Relaxed crystal structures

YMg2Ru2 (I4/mmm), relaxed in PBEsol:
{"group": "I4/mmm", "cell": {"a": 3.322, "c": 15.711}, "sites": [["Y", "2a", 0, 0, 0], ["Ru", "4e", 0, 0, 0.3917], ["Mg", "4e", 0, 0, 0.1942]]}

Mg2Ru2Al (I4/mmm), relaxed in r2SCAN:
{"group": "I4/mmm", "cell": {"a": 3.106, "c": 16.323}, "sites": [["Al", "2a", 0, 0, 0], ["Ru", "4e", 0, 0, 0.4162], ["Mg", "4e", 0, 0, 0.1812]]}

Sr2Ru2Ge (Immm), relaxed in r2SCAN:
{"group": "Immm", "cell": {"a": 4.279, "b": 5.271, "c": 10.145}, "sites": [["Ge", "2a", 0, 0, 0], ["Ru", "4h", 0, 0.2297, 0.5], ["Sr", "4j", 0.5, 0, 0.305]]}

Mg2HfRu2 (I4/mmm), relaxed in r2SCAN:
{"group": "I4/mmm", "cell": {"a": 3.217, "c": 16.311}, "sites": [["Hf", "2a", 0, 0, 0], ["Ru", "4e", 0, 0, 0.4047], ["Mg", "4e", 0, 0, 0.1877]]}
